Relaxed structures: P63/mmc Ti(10-11) on R3m MoS2(0001)

4 cells of Ti(10-11) on 7 of MoS2(0001), with [11-2-3] along [10-10]; the film is strained by +1.4% and −2.5% in the plane and +0.9% along its normal. The learned potential PET-MAD placed the film on the substrate, for up to three pairs of terminations. DFT then relaxed up to 6 Å on each side of the interface, with the rest of the substrate held and the rest of the film rigid, and the same atoms of each slab alone.

The interface (Mo28S56Ti48), relaxed in r2SCAN+rVV10:
132
Lattice="0 5.5037 0 -11.1214 -2.7519 0 0 0 48" pbc="T T F"
S -9.535 -1.825 6.734
S -7.946 0.927 6.734
S -4.768 0.926 6.734
S -1.591 0.926 6.734
S -6.357 3.678 6.734
S -3.18 3.678 6.734
S -0.002 3.678 6.734
Mo -9.535 0.008 8.288
Mo -6.358 0.008 8.288
Mo -3.18 0.008 8.288
Mo -0.003 0.009 8.288
Mo -7.946 2.76 8.288
Mo -4.769 2.76 8.288
Mo -1.591 2.76 8.288
S -9.535 -1.824 9.842
S -7.946 0.927 9.842
S -4.768 0.927 9.842
S -1.591 0.927 9.842
S -6.357 3.679 9.842
S -3.179 3.679 9.842
S -0.002 3.679 9.842
S -9.533 0 12.877
S -6.355 0 12.877
S -3.178 0 12.877
S 0 0 12.877
S -7.944 2.752 12.877
S -4.766 2.752 12.877
S -1.589 2.752 12.877
Mo -7.944 -0.917 14.431
Mo -4.766 -0.917 14.431
Mo -9.533 1.835 14.431
Mo -6.355 1.835 14.431
Mo -3.178 1.835 14.431
Mo 0 1.835 14.431
Mo -1.589 4.586 14.431
S -9.533 0 15.986
S -6.355 0 15.986
S -3.178 0 15.986
S 0 0 15.986
S -7.944 2.752 15.986
S -4.766 2.752 15.986
S -1.589 2.752 15.986
S -7.944 -0.917 19.08
S -4.766 -0.917 19.08
S -9.533 1.835 19.08
S -6.355 1.835 19.08
S -3.178 1.835 19.08
S 0 1.835 19.08
S -1.589 4.586 19.08
Mo -9.533 -1.835 20.634
Mo -7.944 0.917 20.634
Mo -4.766 0.917 20.634
Mo -1.589 0.917 20.634
Mo -6.355 3.669 20.634
Mo -3.178 3.669 20.634
Mo 0 3.669 20.634
S -7.944 -0.917 22.189
S -4.766 -0.917 22.189
S -9.533 1.835 22.189
S -6.355 1.835 22.189
S -3.178 1.835 22.189
S 0 1.835 22.189
S -1.589 4.586 22.189
S -9.553 -1.799 25.221
S -4.783 0.935 25.223
S -1.595 0.922 25.206
S -7.968 0.96 25.221
S -6.377 3.71 25.213
S -3.199 3.671 25.207
S -0.014 3.693 25.214
Mo -9.553 0.035 26.739
Mo -6.385 0.034 26.74
Mo -3.172 -0.005 26.729
Mo -0.012 0.017 26.739
Mo -7.958 2.808 26.74
Mo -4.802 2.779 26.732
Mo -1.605 2.754 26.727
S -4.74 0.929 28.429
S -3.191 3.626 28.43
S -9.551 -1.793 28.478
S -1.6 0.9 28.454
S -7.981 1.02 28.451
S -6.376 3.73 28.48
S -0.062 3.677 28.456
Ti -9.566 0.081 29.936
Ti -6.381 0.143 29.911
Ti -3.161 -0.106 29.96
Ti -0.012 0.001 29.97
Ti -1.633 2.676 30.014
Ti -4.771 2.775 29.966
Ti -7.964 2.865 30.068
Ti -7.937 -0.576 32.134
Ti -5.621 -0.932 32.189
Ti -10.253 -1.152 32.325
Ti -3.932 0.888 32.326
Ti -1.544 0.866 32.285
Ti -6.425 1.969 32.339
Ti -3.311 3.421 32.308
Ti -9.435 1.764 32.353
Ti -0.847 3.775 32.656
Ti -8.191 3.375 34.419
Ti -11.005 -2.704 34.602
Ti -2.69 -0.621 34.57
Ti -5.49 -1.344 34.695
Ti -10.282 0.057 34.828
Ti -7.502 0.744 34.828
Ti -4.721 1.432 34.828
Ti -1.941 2.12 34.828
Ti -9.332 1.955 36.753
Ti -6.551 2.643 36.753
Ti -3.771 3.331 36.753
Ti -0.991 4.019 36.753
Ti -8.569 -0.794 37.054
Ti -5.788 -0.106 37.054
Ti -3.008 0.582 37.054
Ti -0.227 1.27 37.054
Ti -10.393 0.399 38.988
Ti -7.613 1.087 38.988
Ti -4.832 1.774 38.988
Ti -2.052 2.462 38.988
Ti -9.62 -2.359 39.349
Ti -6.839 -1.671 39.349
Ti -4.059 -0.983 39.349
Ti -1.279 -0.295 39.349
Ti -8.695 -0.415 41.073
Ti -5.915 0.273 41.073
Ti -3.134 0.961 41.073
Ti -0.354 1.649 41.073
Ti -10.724 1.667 41.392
Ti -7.943 2.355 41.392
Ti -5.163 3.043 41.392
Ti -2.382 3.731 41.392

The strained slab of P63/mmc Ti(10-11) alone (Ti48), relaxed in r2SCAN+rVV10:
48
Lattice="0 5.5037 0 -11.1214 -2.7519 0 0 0 25.6" pbc="T T F"
Ti -8.94 0.576 7.147
Ti -6.16 1.266 7.148
Ti -3.379 1.953 7.147
Ti -0.599 2.641 7.147
Ti -10.931 2.619 7.471
Ti -8.15 3.306 7.472
Ti -5.37 3.996 7.468
Ti -2.59 4.683 7.47
Ti -10.027 -0.919 9.261
Ti -7.247 -0.231 9.261
Ti -4.466 0.458 9.261
Ti -1.686 1.146 9.261
Ti -9.251 1.843 9.566
Ti -6.47 2.531 9.566
Ti -3.69 3.22 9.566
Ti -0.909 3.908 9.566
Ti -11.071 -2.504 11.532
Ti -8.29 -1.815 11.533
Ti -5.51 -1.127 11.532
Ti -2.729 -0.439 11.532
Ti -10.31 0.251 11.837
Ti -7.53 0.939 11.837
Ti -4.749 1.627 11.837
Ti -1.969 2.315 11.837
Ti -9.36 2.15 13.762
Ti -6.58 2.837 13.762
Ti -3.799 3.525 13.762
Ti -1.019 4.213 13.762
Ti -8.597 -0.599 14.063
Ti -5.816 0.089 14.063
Ti -3.036 0.777 14.063
Ti -0.256 1.465 14.063
Ti -10.421 0.593 15.997
Ti -7.641 1.281 15.997
Ti -4.861 1.969 15.997
Ti -2.08 2.657 15.997
Ti -9.648 -2.165 16.358
Ti -6.867 -1.477 16.358
Ti -4.087 -0.789 16.358
Ti -1.307 -0.101 16.358
Ti -8.723 -0.22 18.082
Ti -5.943 0.468 18.082
Ti -3.162 1.156 18.082
Ti -0.382 1.844 18.082
Ti -10.752 1.862 18.401
Ti -7.971 2.55 18.401
Ti -5.191 3.238 18.401
Ti -2.411 3.926 18.401
